Relaxed structures from a DFT study of the coincidence interface of Cu(111) with Al-terminated α-Al2O3(0001)

They can include metastable forms and reference structures, such as a clean host or a free molecule. Learned potentials proposed many of the starting structures, and made any amorphous part.

A slab (Al32Cu57O48), relaxed in r2SCAN with the first 137 atoms held:
137
Lattice="8.8491 2.1896 0 -6.3208 6.5688 0 0 0 29.1444" pbc="T T F"
Cu -2.422 3.126 6.089
Cu -3.694 5.313 6.112
Cu 1.371 0.934 6.101
Cu 0.106 3.124 6.089
Cu 2.629 3.13 6.079
Cu 5.16 3.124 6.07
Cu 7.693 3.126 6.087
Cu -1.167 5.309 6.092
Cu 1.36 5.319 6.091
Cu 3.895 5.323 6.086
Cu -2.428 7.501 6.092
Cu 0.1 7.501 6.079
Cu 2.628 7.503 6.107
Cu 0.109 0.208 8.134
Cu -1.153 2.399 8.136
Cu 1.382 2.398 8.124
Cu 3.884 2.397 8.11
Cu 6.428 2.393 8.1
Cu -2.429 4.583 8.143
Cu 0.091 4.579 8.133
Cu 2.624 4.607 8.117
Cu 5.164 4.578 8.109
Cu -1.161 6.764 8.116
Cu 1.362 6.77 8.15
Cu -3.688 6.776 8.167
Cu 3.888 6.775 8.152
Cu 5.141 1.661 10.118
Cu 1.374 3.875 10.15
Cu 3.863 3.873 10.126
Cu 0.143 1.672 10.17
Cu 2.639 1.659 10.243
Cu 6.441 3.845 10.167
Cu -1.2 3.86 10.221
Cu -4.965 6.046 10.219
Cu 0.098 6.017 10.198
Cu 5.158 5.996 10.172
Cu -2.394 6.06 10.206
Cu 1.379 8.243 10.171
Cu 2.628 6.072 10.254
Cu 5.06 3.129 12.081
Cu 0.151 3.184 12.147
Cu -3.644 5.211 12.112
Cu 0.04 7.539 12.116
Cu 2.584 3.145 12.235
Cu 7.79 3.159 12.2
Cu 1.378 5.294 12.334
Cu 3.902 5.319 12.298
Cu 1.38 0.917 12.368
Cu -2.443 3.068 12.422
Cu -1.154 5.316 12.362
Cu -2.435 7.501 12.431
Cu 2.648 7.538 12.404
Cu 6.34 2.646 13.957
Cu 3.902 3.71 14.144
Cu -3.791 6.2 14.146
Cu 0.984 6.844 14.113
Cu -0.756 2.505 14.154
Al 0.06 0.075 14.967
Al 4.447 1.161 14.998
Al -3.126 3.405 14.969
Al 1.308 4.44 14.956
O 1.579 0.423 15.746
O 5.999 1.544 15.725
O 3.417 2.357 15.733
O 0.802 2.944 15.68
O -1.581 3.691 15.731
O 5.269 4.075 15.737
O -4.186 4.568 15.688
O 2.854 4.782 15.702
O 0.261 5.638 15.708
O -2.34 6.242 15.739
O 2.088 7.353 15.748
O -1.016 1.221 15.761
Al 1.934 1.926 16.644
Al -1.212 5.192 16.638
Al 3.217 6.28 16.634
Al 6.358 3.016 16.723
Al -0.587 2.65 16.968
Al 3.829 3.736 16.966
Al -3.747 5.922 16.971
Al 0.685 7.015 16.967
O 2.916 0.889 17.928
O 0.559 1.582 17.925
O 7.336 1.973 17.945
O -2.076 2.179 17.948
O 4.98 2.681 17.945
O 2.333 3.275 17.92
O -0.237 4.174 17.92
O -2.595 4.86 17.927
O 4.188 5.264 17.917
O -5.244 5.459 17.926
O 1.833 5.952 17.922
O -0.818 6.562 17.916
Al 0.048 0.087 18.818
Al 4.466 1.179 18.82
Al -3.117 3.375 18.823
Al 1.309 4.469 18.818
Al 1.941 1.912 19.243
Al -1.22 5.196 19.24
Al 3.203 6.293 19.239
Al 6.365 3.006 19.274
O 1.431 0.426 20.149
O 0.908 3.097 20.149
O -4.104 4.403 20.149
O 2.697 4.805 20.147
O 0.322 5.5 20.146
O -2.251 6.381 20.148
O -0.939 1.12 20.158
O 5.854 1.518 20.157
O 3.481 2.215 20.152
O -1.728 3.712 20.153
O 5.331 4.194 20.158
O 2.173 7.475 20.151
Al -0.587 2.643 21.174
Al 3.835 3.737 21.175
Al -3.748 5.926 21.169
Al 0.677 7.02 21.173
Al 0.045 0.088 21.408
Al 4.469 1.182 21.408
Al -3.116 3.372 21.409
Al 1.309 4.467 21.403
O 0.343 1.554 22.361
O -1.995 2.381 22.362
O 4.767 2.648 22.362
O 2.428 3.477 22.358
O -0.109 3.993 22.358
O -2.819 4.839 22.359
O 4.314 5.087 22.362
O -5.155 5.666 22.358
O 1.606 5.932 22.357
O -0.731 6.76 22.36
O -3.271 7.275 22.358
O 1.154 8.371 22.361
Al 1.942 1.912 22.625
Al 6.365 3.007 22.633
Al -1.22 5.196 22.625
Al 3.204 6.292 22.624

A slab (Al32Cu57O48), relaxed in r2SCAN with the first 137 atoms held:
137
Lattice="8.8491 2.1896 0 -6.3208 6.5688 0 0 0 29.1444" pbc="T T F"
Cu -2.061 3.9 6.109
Cu -3.324 6.088 6.113
Cu -0.795 1.712 6.081
Cu 1.737 1.71 6.094
Cu 4.255 1.715 6.091
Cu 6.787 1.713 6.072
Cu 0.465 3.894 6.093
Cu 2.992 3.905 6.091
Cu 5.518 3.906 6.089
Cu -5.851 6.091 6.093
Cu -0.806 6.087 6.088
Cu 1.726 6.087 6.081
Cu 4.257 6.096 6.103
Cu 0.474 0.987 8.118
Cu 2.997 0.979 8.145
Cu 1.741 3.164 8.135
Cu 4.251 3.176 8.138
Cu 6.786 3.176 8.102
Cu 0.451 5.344 8.119
Cu 2.984 5.373 8.127
Cu 5.517 5.365 8.136
Cu 1.734 7.539 8.111
Cu -0.795 7.557 8.11
Cu -0.793 3.169 8.151
Cu -4.593 5.361 8.168
Cu -2.059 5.355 8.154
Cu 8.065 2.426 10.119
Cu 0.469 6.782 10.127
Cu -2.075 2.446 10.173
Cu 3.011 2.405 10.223
Cu 0.494 2.45 10.198
Cu 5.525 2.46 10.17
Cu -3.32 4.619 10.22
Cu 1.711 4.625 10.152
Cu 4.235 4.661 10.174
Cu -4.619 6.839 10.208
Cu -2.017 6.843 10.174
Cu 2.998 6.829 10.244
Cu -0.819 4.614 10.256
Cu -0.791 1.637 12.116
Cu -3.255 6.179 12.113
Cu 0.516 8.188 12.082
Cu 2.925 3.91 12.152
Cu 5.449 3.969 12.205
Cu 1.742 6.036 12.235
Cu 0.484 3.918 12.334
Cu -0.801 6.092 12.301
Cu 1.729 1.715 12.363
Cu 4.321 1.721 12.422
Cu -2.094 3.895 12.408
Cu -5.842 6.08 12.435
Cu 4.274 6.109 12.368
Cu 6.625 2.967 13.959
Cu -0.654 2.799 14.115
Cu -4.028 5.551 14.147
Cu 0.601 6.891 14.146
Cu 3.972 3.457 14.156
Al 1.27 4.276 14.957
Al 5.674 5.377 14.968
Al -1.937 7.522 14.971
Al 2.539 8.633 15
O 3.364 2.148 15.732
O 0.756 2.77 15.708
O 7.753 3.218 15.726
O 2.819 4.585 15.682
O 0.202 5.444 15.703
O -2.414 6.023 15.691
O 4.614 6.519 15.748
O -4.787 6.784 15.74
O 2.02 7.143 15.735
O -0.394 7.888 15.74
O -1.643 3.495 15.751
O 5.22 3.872 15.762
Al 1.88 1.717 16.639
Al -1.277 5.009 16.635
Al 3.136 6.075 16.646
Al 6.3 2.792 16.724
Al -0.647 2.448 16.969
Al 3.769 3.53 16.97
Al -3.805 5.726 16.973
Al 0.621 6.811 16.968
O 0.497 1.373 17.918
O 4.922 2.476 17.95
O 2.274 3.07 17.922
O -0.3 3.974 17.923
O 6.715 4.161 17.947
O -2.656 4.661 17.928
O 4.121 5.056 17.927
O 1.768 5.746 17.922
O -0.882 6.358 17.919
O -3.461 7.255 17.929
O 3.542 7.444 17.93
O 0.958 8.335 17.946
Al 1.246 4.262 18.82
Al 5.672 5.36 18.82
Al -1.914 7.544 18.825
Al 2.517 8.64 18.822
Al 1.881 1.708 19.242
Al -1.28 4.991 19.241
Al 3.144 6.087 19.245
Al 6.305 2.803 19.276
O 0.847 2.892 20.148
O 0.261 5.296 20.149
O -4.95 6.791 20.149
O 3.421 2.01 20.155
O 7.85 3.104 20.159
O -1.789 3.507 20.153
O 5.271 3.989 20.16
O 2.635 4.6 20.15
O -2.311 6.176 20.151
O 4.686 6.388 20.151
O 2.112 7.27 20.154
O -0.526 7.883 20.16
Al -0.647 2.439 21.175
Al 3.775 3.533 21.176
Al -3.808 5.722 21.17
Al 0.617 6.815 21.176
Al 1.248 4.263 21.404
Al 5.673 5.358 21.409
Al -1.912 7.546 21.411
Al 2.513 8.641 21.41
O 0.283 1.349 22.362
O -2.055 2.177 22.363
O 4.707 2.444 22.364
O 2.368 3.272 22.36
O -0.169 3.788 22.358
O -2.879 4.634 22.36
O 4.254 4.883 22.363
O -5.215 5.461 22.359
O 1.546 5.727 22.36
O -0.792 6.555 22.363
O -3.331 7.07 22.36
O 1.094 8.167 22.363
Al 1.881 1.708 22.626
Al 6.305 2.803 22.634
Al -1.28 4.991 22.627
Al 3.144 6.088 22.626

A slab (Al32Cu47O48), relaxed in r2SCAN with the first 127 atoms held:
127
Lattice="8.8491 2.1896 0 -6.3208 6.5688 0 0 0 29.1444" pbc="T T F"
Cu -4.431 4.725 7.609
Cu 5.696 4.738 7.552
Cu -0.63 2.552 7.546
Cu 4.43 2.56 7.532
Cu -3.166 6.931 7.532
Cu -0.625 6.925 7.532
Cu 0.636 0.369 7.552
Cu 6.968 2.545 7.556
Cu 1.898 2.567 7.556
Cu -1.907 4.734 7.556
Cu 0.628 4.74 7.552
Cu 3.152 4.758 7.609
Cu 1.918 6.933 7.609
Cu 0.63 1.846 9.592
Cu 3.188 1.819 9.561
Cu 5.676 1.802 9.561
Cu -3.16 3.974 9.62
Cu -0.647 3.997 9.592
Cu 1.867 4.033 9.62
Cu 4.43 4.034 9.578
Cu 6.977 4.005 9.592
Cu -4.443 6.194 9.578
Cu -1.904 6.225 9.561
Cu 0.652 6.188 9.578
Cu 1.932 8.408 9.62
Cu 3.163 6.202 9.786
Cu 1.905 1.102 11.534
Cu 3.154 3.295 11.538
Cu 5.696 3.273 11.534
Cu -3.164 5.458 11.538
Cu -0.64 5.473 11.534
Cu 0.65 7.663 11.538
Cu -0.604 1.079 11.743
Cu -1.919 3.267 11.743
Cu 0.633 3.312 11.743
Cu 4.459 5.445 11.899
Cu 1.859 5.458 11.899
Cu 3.17 7.703 11.899
Cu -1.894 7.662 12.251
Cu 2.117 2.381 13.528
Cu 6.697 2.449 13.528
Cu 4.409 3.466 13.527
Cu -1.854 5.017 13.528
Cu -3.941 6.46 13.527
Cu 0.17 6.49 13.527
Cu -0.63 2.552 13.676
Cu 3.163 6.202 13.816
Al 0.038 0.014 14.76
Al 1.235 4.4 14.76
Al 5.687 5.433 14.76
Al -1.894 7.662 14.778
O 2.871 0.716 15.477
O 0.462 1.515 15.508
O 7.309 1.859 15.459
O 4.879 2.629 15.477
O 2.322 3.206 15.459
O -0.278 4.017 15.508
O 6.775 4.315 15.508
O -2.671 4.782 15.459
O 4.143 5.14 15.508
O 1.753 5.884 15.508
O -0.79 6.502 15.477
O 3.592 7.581 15.508
Al 3.771 3.652 16.448
Al -3.782 5.814 16.448
Al 0.65 6.95 16.448
Al -0.63 2.552 16.482
Al 1.884 1.811 16.687
Al 6.321 2.936 16.687
Al -1.245 5.1 16.687
Al 3.163 6.202 16.735
O -1.042 1.188 17.709
O 3.382 2.279 17.676
O 0.758 2.877 17.709
O -1.605 3.592 17.709
O 5.17 3.98 17.694
O -4.187 4.47 17.7
O 2.809 4.675 17.7
O 0.235 5.575 17.694
O -2.398 6.163 17.676
O -4.766 6.861 17.694
O 2.017 7.271 17.7
O -0.344 7.974 17.676
Al 0.005 0.004 18.59
Al -3.154 3.277 18.59
Al 1.26 4.377 18.59
Al -1.894 7.662 18.569
Al -0.63 2.552 19.031
Al 3.793 3.646 19.019
Al -3.788 5.836 19.019
Al 0.634 6.934 19.019
O 3.041 0.756 19.91
O 0.403 1.367 19.925
O 7.465 1.848 19.922
O 4.828 2.461 19.91
O 2.253 3.346 19.922
O -0.119 4.039 19.925
O 6.676 4.441 19.925
O -2.758 4.653 19.922
O 4.304 5.133 19.921
O 1.666 5.748 19.921
O -0.91 6.63 19.91
O 3.518 7.725 19.921
Al 1.899 1.822 20.939
Al 6.322 2.917 20.939
Al -1.262 5.108 20.939
Al 3.163 6.202 20.941
Al -3.159 3.283 21.178
Al 1.267 4.377 21.178
Al -6.319 6.566 21.178
Al -1.894 7.662 21.163
O 1.423 0.473 22.127
O 5.843 1.567 22.12
O 3.308 2.083 22.12
O 0.969 2.911 22.13
O 7.73 3.178 22.13
O -1.74 3.758 22.13
O 5.392 4.005 22.127
O 2.685 4.852 22.13
O 0.145 5.37 22.127
O -2.192 6.198 22.12
O 4.57 6.463 22.13
O 2.233 7.29 22.13
Al -0.63 2.552 22.397
Al 3.794 3.646 22.394
Al -3.788 5.837 22.394
Al 0.634 6.933 22.394

A slab (Al32Cu48O48), relaxed in r2SCAN with the first 128 atoms held:
128
Lattice="8.8491 2.1896 0 -6.3208 6.5688 0 0 0 29.1444" pbc="T T F"
Cu -2.635 4.576 7.389
Cu -3.893 6.767 7.378
Cu -0.105 0.182 7.318
Cu -1.382 2.366 7.38
Cu 1.167 2.376 7.37
Cu 3.687 2.383 7.417
Cu 6.196 2.388 7.385
Cu -0.104 4.558 7.368
Cu 2.428 4.563 7.384
Cu 4.952 4.571 7.411
Cu 3.693 6.746 7.367
Cu -1.367 6.769 7.389
Cu 1.159 6.753 7.357
Cu -0.092 1.614 9.365
Cu -1.377 3.806 9.4
Cu 1.173 3.829 9.416
Cu 3.691 3.849 9.446
Cu -5.171 6.023 9.367
Cu -0.097 6.016 9.396
Cu 2.407 6.029 9.422
Cu 4.976 6.024 9.443
Cu -2.633 6.058 9.423
Cu 1.154 8.237 9.354
Cu 2.44 1.642 9.47
Cu 4.925 1.655 9.472
Cu 6.201 3.859 9.491
Cu -0.078 3.012 11.375
Cu -1.393 5.229 11.369
Cu -3.938 5.307 11.393
Cu -0.064 7.539 11.382
Cu 2.393 7.541 11.429
Cu 1.207 0.901 11.481
Cu 2.474 3.104 11.503
Cu 7.465 3.153 11.467
Cu 1.098 5.211 11.546
Cu 3.665 5.352 11.459
Cu 4.976 3.113 11.559
Cu -2.49 7.44 11.922
Cu -2.737 3.109 12.064
Cu -0.335 6.271 13.332
Cu -0.805 3.903 13.386
Cu 3.716 4.034 13.421
Cu -2.72 5.423 13.403
Cu -5.161 5.956 13.449
Cu 2.256 6.157 13.394
Cu -0.109 1.595 13.465
Cu 2.294 1.819 13.515
Cu 1.018 8.337 13.461
Al 4.405 1.12 14.688
Al 1.285 4.359 14.705
Al 5.741 5.384 14.66
O -2.688 4.748 15.447
O 4.175 5.081 15.416
O 2.897 0.774 15.53
O 0.461 1.512 15.526
O 7.305 1.825 15.503
O 4.882 2.582 15.476
O 2.325 3.214 15.49
O -0.261 4.049 15.478
O 6.757 4.301 15.541
O 1.758 5.86 15.502
O -0.853 6.502 15.466
O 3.613 7.604 15.491
Al 2.526 8.749 16.226
Al -0.648 2.601 16.403
Al 3.804 3.629 16.396
Al -3.734 5.816 16.369
Al 0.595 6.888 16.38
Al 6.256 2.911 16.602
Al -1.268 5.104 16.626
Al 3.22 6.135 16.587
Al 1.924 1.87 16.651
O -0.981 1.088 17.618
O -4.871 6.86 17.614
O 2.079 7.347 17.591
O 3.374 2.286 17.704
O 0.749 2.88 17.705
O -1.59 3.576 17.696
O 5.18 3.956 17.691
O -4.187 4.466 17.674
O 2.835 4.686 17.673
O 0.238 5.58 17.676
O -2.424 6.156 17.679
O -0.337 7.953 17.694
Al 1.285 4.387 18.545
Al 5.696 5.45 18.543
Al -1.903 7.659 18.547
Al 2.529 8.748 18.743
Al -0.607 2.58 18.997
Al 3.8 3.641 18.986
Al -3.773 5.797 18.981
Al 0.596 6.928 18.985
O 0.387 1.367 19.938
O 4.825 2.454 19.91
O 2.257 3.349 19.906
O -0.111 4.049 19.908
O 6.699 4.418 19.888
O -2.75 4.635 19.902
O 4.311 5.126 19.903
O -5.317 5.539 19.931
O 1.674 5.768 19.879
O -0.921 6.622 19.902
O -3.303 7.306 19.885
O 1.149 8.391 19.936
Al 1.906 1.821 20.926
Al 6.319 2.913 20.928
Al -1.261 5.102 20.92
Al 3.166 6.19 20.924
Al 1.268 4.374 21.143
Al 5.695 5.465 21.142
Al -1.894 7.654 21.144
Al 2.533 8.751 21.244
O 1.435 0.472 22.145
O 5.845 1.561 22.109
O 3.31 2.075 22.103
O 0.971 2.908 22.107
O 7.723 3.18 22.146
O -1.742 3.753 22.105
O 5.396 4.004 22.104
O 2.683 4.847 22.101
O 0.149 5.359 22.106
O -2.186 6.192 22.106
O 4.574 6.455 22.105
O 2.234 7.272 22.143
Al -0.627 2.558 22.384
Al 3.796 3.642 22.355
Al -3.778 5.824 22.382
Al 0.627 6.921 22.386

A slab (Al32Cu49O48), relaxed in r2SCAN with the first 129 atoms held:
129
Lattice="8.8491 2.1896 0 -6.3208 6.5688 0 0 0 29.1444" pbc="T T F"
Cu -1.899 4.047 7.113
Cu -3.164 6.211 7.104
Cu 1.905 1.843 7.047
Cu 4.456 1.834 7.116
Cu -0.628 1.86 7.104
Cu 3.185 4.028 7.104
Cu 5.715 4.036 7.113
Cu 0.637 4.057 7.116
Cu -5.699 6.208 7.116
Cu 4.426 6.206 7.113
Cu 6.964 1.837 7.206
Cu -0.619 6.228 7.206
Cu 1.898 6.223 7.206
Cu 0.63 1.115 9.089
Cu 3.173 1.104 9.089
Cu 1.911 3.312 9.089
Cu 4.482 3.292 9.139
Cu -0.639 3.351 9.139
Cu -4.45 5.455 9.139
Cu -3.152 3.303 9.171
Cu 7.002 3.317 9.202
Cu -1.92 5.521 9.202
Cu 3.16 5.451 9.202
Cu 0.66 5.489 9.285
Cu -0.637 7.667 9.285
Cu 1.898 7.701 9.285
Cu 0.657 2.566 11.055
Cu 3.155 2.563 11.055
Cu -4.418 6.97 11.055
Cu -1.838 2.609 11.231
Cu 5.811 2.624 11.241
Cu 4.439 4.702 11.231
Cu -3.208 4.788 11.231
Cu -0.725 4.836 11.241
Cu 3.156 6.829 11.241
Cu 0.641 6.952 11.312
Cu -0.37 0.525 12.237
Cu 1.901 4.473 12.237
Cu -2.137 7.101 12.237
Cu 1.905 1.843 13.078
Cu 4.25 3.003 13.101
Cu -0.272 3.295 13.101
Cu -4.585 5.802 13.101
Cu 6.499 1.74 13.335
Cu -0.303 5.874 13.335
Cu 2.046 6.675 13.335
Cu 6.47 4.199 13.445
Cu -2.418 4.619 13.445
Cu 4.191 5.47 13.445
Al 0.015 0.057 14.758
Al 4.396 1.1 14.758
Al 1.303 4.373 14.758
O 2.893 0.795 15.519
O 0.502 1.512 15.519
O 7.308 1.857 15.459
O 4.887 2.597 15.524
O 2.318 3.224 15.519
O -0.239 4.05 15.524
O 6.765 4.322 15.505
O -2.672 4.813 15.505
O 4.149 5.154 15.505
O 1.743 5.916 15.459
O -0.809 6.516 15.459
O 3.594 7.642 15.524
Al -3.152 3.303 16.222
Al -0.572 2.548 16.393
Al 3.753 3.636 16.393
Al -3.788 5.915 16.393
Al 0.641 6.952 16.397
Al 6.347 2.884 16.626
Al -1.218 5.17 16.626
Al 3.113 6.234 16.626
Al 1.905 1.843 16.659
O -1.71 3.601 17.606
O 5.234 4.095 17.606
O -4.131 4.403 17.606
O -1.038 1.209 17.704
O 3.402 2.33 17.718
O 0.735 2.897 17.718
O 2.826 4.709 17.704
O 0.229 5.594 17.687
O -2.395 6.181 17.704
O -4.744 6.872 17.718
O 2.023 7.276 17.687
O -0.33 7.988 17.687
Al 0.011 0.006 18.559
Al 4.443 1.122 18.559
Al 1.261 4.402 18.559
Al -3.152 3.303 18.747
Al -0.604 2.538 19.002
Al 3.76 3.669 19.002
Al -3.763 5.892 19.002
Al 0.641 6.952 18.993
O 3.055 0.788 19.923
O 0.415 1.375 19.923
O 7.475 1.865 19.915
O -2.153 2.283 19.941
O 4.841 2.51 19.898
O 2.244 3.367 19.923
O -0.141 4.053 19.898
O -2.768 4.678 19.941
O 4.314 5.137 19.941
O -5.307 5.536 19.898
O 1.667 5.767 19.915
O -0.9 6.657 19.915
Al 1.905 1.843 20.937
Al 6.331 2.932 20.937
Al -1.251 5.132 20.937
Al 3.163 6.224 20.937
Al 0.011 0.016 21.157
Al 4.434 1.117 21.157
Al -3.152 3.303 21.25
Al 1.269 4.397 21.157
O 1.422 0.495 22.122
O 5.849 1.588 22.116
O 3.314 2.1 22.122
O 0.978 2.936 22.122
O 7.738 3.197 22.118
O 2.689 4.873 22.118
O 0.154 5.387 22.116
O -2.185 6.218 22.118
O 2.24 7.314 22.116
O -1.723 3.782 22.153
O 5.398 4.015 22.153
O 4.568 6.491 22.153
Al -0.615 2.567 22.396
Al 3.791 3.664 22.396
Al -3.783 5.869 22.396
Al 0.641 6.952 22.371

A slab (Al32Cu50O48), relaxed in r2SCAN with the first 130 atoms held:
130
Lattice="8.8491 2.1896 0 -6.3208 6.5688 0 0 0 29.1444" pbc="T T F"
Cu -2.24 4.962 6.964
Cu -3.515 7.129 7.006
Cu 0.259 0.558 6.924
Cu 1.541 2.739 6.931
Cu -0.988 2.759 6.937
Cu 4.068 2.762 6.947
Cu 6.575 2.759 6.917
Cu 0.278 4.937 6.93
Cu 2.804 4.943 6.909
Cu 5.336 4.97 6.9
Cu 1.524 7.124 6.912
Cu 4.063 7.141 6.929
Cu -0.994 7.136 6.99
Cu 7.801 1.994 8.935
Cu 6.574 4.21 8.943
Cu 4.1 4.26 8.942
Cu 2.772 6.39 8.944
Cu 0.277 2.008 8.971
Cu 2.824 2.042 9.016
Cu 5.302 2.032 9.023
Cu -0.969 4.215 8.994
Cu 1.545 4.212 8.955
Cu -3.504 4.26 8.969
Cu -4.825 6.401 8.993
Cu 0.276 6.351 9.003
Cu -2.235 6.43 9.103
Cu 2.87 3.662 10.935
Cu -1.044 1.227 10.95
Cu 1.621 1.34 11.03
Cu -2.223 3.434 10.963
Cu 0.374 3.434 11.02
Cu 4.041 5.819 10.967
Cu 0.12 7.685 11.003
Cu 2.622 7.811 10.973
Cu 5.298 3.463 11.11
Cu -3.615 5.77 11.057
Cu -1.009 5.556 11.163
Cu 4.046 1.306 11.338
Cu 1.541 5.578 12.251
Cu -2.773 4.661 12.933
Cu 1.134 8.358 12.944
Cu 0.284 1.441 12.965
Cu 2.21 2.974 13.017
Cu 6.684 4.258 12.994
Cu 4.028 4.787 13.049
Cu -0.442 3.962 13.136
Cu 3.607 7.341 13.051
Cu -0.767 6.547 13.338
Cu -3.532 7.114 13.335
Cu 4.895 2.461 13.382
Al 1.315 4.431 14.805
Al -3.159 3.296 14.893
Al 2.505 8.737 14.908
O 2.864 0.721 15.468
O 0.455 1.497 15.523
O 4.891 2.602 15.48
O 2.326 3.205 15.49
O -0.256 4.021 15.451
O 6.764 4.314 15.527
O 4.132 5.135 15.505
O -0.805 6.494 15.472
O 3.589 7.557 15.507
O 7.29 1.842 15.566
O -2.677 4.791 15.558
O 1.764 5.88 15.559
Al -1.903 7.648 16.164
Al -0.625 2.56 16.411
Al 3.777 3.68 16.387
Al -3.833 5.805 16.406
Al 0.673 6.907 16.414
Al 1.839 1.821 16.616
Al 6.345 2.964 16.647
Al -1.223 5.058 16.617
Al 3.155 6.192 16.68
O 3.439 2.183 17.583
O -2.355 6.265 17.596
O -0.459 7.958 17.612
O -1.052 1.195 17.721
O 0.759 2.874 17.698
O -1.591 3.599 17.702
O 5.168 3.972 17.709
O -4.191 4.488 17.719
O 2.827 4.65 17.715
O 0.218 5.57 17.714
O -4.767 6.865 17.708
O 1.995 7.259 17.732
Al 8.836 2.195 18.577
Al -3.142 3.288 18.568
Al 1.263 4.362 18.57
Al -1.9 7.66 18.73
Al -0.629 2.551 19.001
Al 3.811 3.685 19.008
Al -3.834 5.834 19.01
Al 0.649 6.9 19.013
O 0.395 1.366 19.929
O 7.436 1.84 19.915
O -2.173 2.259 19.924
O 4.807 2.467 19.936
O 2.27 3.326 19.905
O -0.117 4.033 19.926
O -2.753 4.678 19.903
O 4.309 5.148 19.929
O 1.671 5.733 19.93
O -0.902 6.64 19.942
O -3.281 7.308 19.937
O 3.501 7.726 19.934
Al 1.891 1.824 20.943
Al 6.323 2.922 20.943
Al -1.263 5.101 20.941
Al 3.16 6.202 20.947
Al -3.161 3.287 21.165
Al 1.267 4.374 21.166
Al -1.897 7.661 21.241
Al 2.524 8.755 21.172
O 1.417 0.473 22.129
O 0.968 2.913 22.126
O 7.728 3.178 22.127
O -1.745 3.758 22.123
O 5.39 4.008 22.124
O 2.678 4.852 22.131
O 0.144 5.368 22.125
O 4.57 6.459 22.131
O 2.233 7.293 22.135
O 5.849 1.572 22.153
O 3.297 2.089 22.151
O -2.197 6.186 22.151
Al -0.632 2.554 22.378
Al 3.792 3.655 22.401
Al -3.801 5.833 22.405
Al 0.638 6.928 22.402

A slab (Al32Cu51O48), relaxed in r2SCAN with the first 131 atoms held:
131
Lattice="8.8491 2.1896 0 -6.3208 6.5688 0 0 0 29.1444" pbc="T T F"
Cu -1.896 4.763 6.865
Cu -3.167 6.946 6.873
Cu 0.617 0.375 6.847
Cu -0.637 2.568 6.838
Cu 0.635 4.751 6.847
Cu 5.686 4.769 6.847
Cu 1.893 2.561 6.865
Cu 4.419 2.57 6.873
Cu 6.941 2.57 6.865
Cu -4.431 4.759 6.867
Cu 3.157 4.759 6.867
Cu -0.636 6.947 6.873
Cu 1.891 6.945 6.867
Cu 0.611 1.828 8.886
Cu 3.159 1.834 8.921
Cu 5.678 1.838 8.921
Cu -0.62 4.019 8.886
Cu 1.909 4.009 8.909
Cu 6.947 4.047 8.886
Cu -3.158 4.053 8.909
Cu 4.444 4.052 8.897
Cu -4.463 6.226 8.897
Cu -1.899 6.223 8.921
Cu 0.636 6.184 8.897
Cu 3.155 6.218 8.927
Cu 1.866 8.402 8.909
Cu 1.846 1.155 10.949
Cu 3.29 3.328 10.941
Cu 5.747 3.314 10.949
Cu -0.655 5.425 10.949
Cu -3.259 5.59 10.941
Cu 0.585 7.545 10.941
Cu -0.695 1.101 10.958
Cu 4.419 1.109 10.995
Cu 0.662 3.252 10.958
Cu -1.879 3.352 10.958
Cu 1.934 5.406 10.992
Cu 4.469 5.566 10.992
Cu 3.063 7.681 10.992
Cu 0.453 1.489 13.016
Cu 7.353 1.98 13.003
Cu 4.755 2.569 12.996
Cu 2.198 3.214 13.003
Cu -0.248 4.052 13.016
Cu 6.733 4.353 13.016
Cu -2.614 4.701 13.003
Cu -0.805 6.656 12.996
Cu -3.334 7.238 12.996
Cu 3.988 4.981 13.201
Cu -5.04 5.367 13.201
Cu 1.668 6.114 13.201
Al -0.016 0.028 15.005
Al 4.419 1.109 15.016
Al -3.148 3.3 15.005
Al 1.252 4.377 15.005
O 2.84 0.754 15.515
O 0.481 1.563 15.513
O 7.264 1.851 15.517
O 4.903 2.654 15.515
O 2.354 3.201 15.517
O -0.326 4.039 15.513
O 6.783 4.292 15.513
O -2.68 4.842 15.517
O 4.097 5.122 15.46
O 1.736 5.95 15.46
O -0.805 6.486 15.515
O 3.633 7.581 15.46
Al -0.637 2.568 16.463
Al 3.788 3.659 16.455
Al -3.794 5.855 16.455
Al 0.623 6.949 16.455
Al 1.892 1.838 16.7
Al 6.315 2.933 16.7
Al -1.269 5.124 16.7
Al 3.155 6.218 16.678
O -1.042 1.201 17.711
O 3.384 2.297 17.713
O 0.749 2.901 17.711
O -1.619 3.602 17.711
O 5.169 4.004 17.701
O -4.204 4.481 17.688
O 2.803 4.701 17.688
O 0.232 5.58 17.701
O -2.413 6.186 17.713
O -4.784 6.879 17.701
O 2.018 7.281 17.688
O -0.354 7.979 17.713
Al -0.007 0.012 18.601
Al 4.419 1.109 18.607
Al -3.166 3.301 18.601
Al 1.262 4.392 18.601
Al -0.637 2.568 19.029
Al 3.789 3.663 19.025
Al -3.798 5.855 19.025
Al 0.626 6.946 19.025
O 3.032 0.769 19.933
O 0.395 1.384 19.932
O 7.459 1.862 19.929
O -2.179 2.266 19.932
O 4.819 2.48 19.933
O 2.248 3.364 19.929
O -0.127 4.055 19.932
O -2.769 4.669 19.929
O 4.296 5.15 19.927
O -5.339 5.55 19.927
O 1.66 5.764 19.927
O -0.914 6.645 19.933
Al 3.155 6.218 20.948
Al 1.891 1.839 20.951
Al 6.316 2.933 20.951
Al -1.27 5.123 20.951
Al -0.004 0.014 21.186
Al 4.419 1.109 21.189
Al -3.166 3.297 21.186
Al 1.259 4.394 21.186
O 1.413 0.488 22.139
O 5.838 1.584 22.14
O 3.298 2.1 22.14
O 0.962 2.927 22.138
O 7.724 3.194 22.138
O -1.748 3.773 22.138
O 5.385 4.022 22.139
O 2.678 4.869 22.136
O 0.139 5.384 22.139
O -2.199 6.211 22.14
O 4.562 6.478 22.136
O 2.226 7.306 22.136
Al -0.637 2.568 22.402
Al 3.787 3.663 22.405
Al -3.798 5.852 22.405
Al 0.628 6.948 22.405
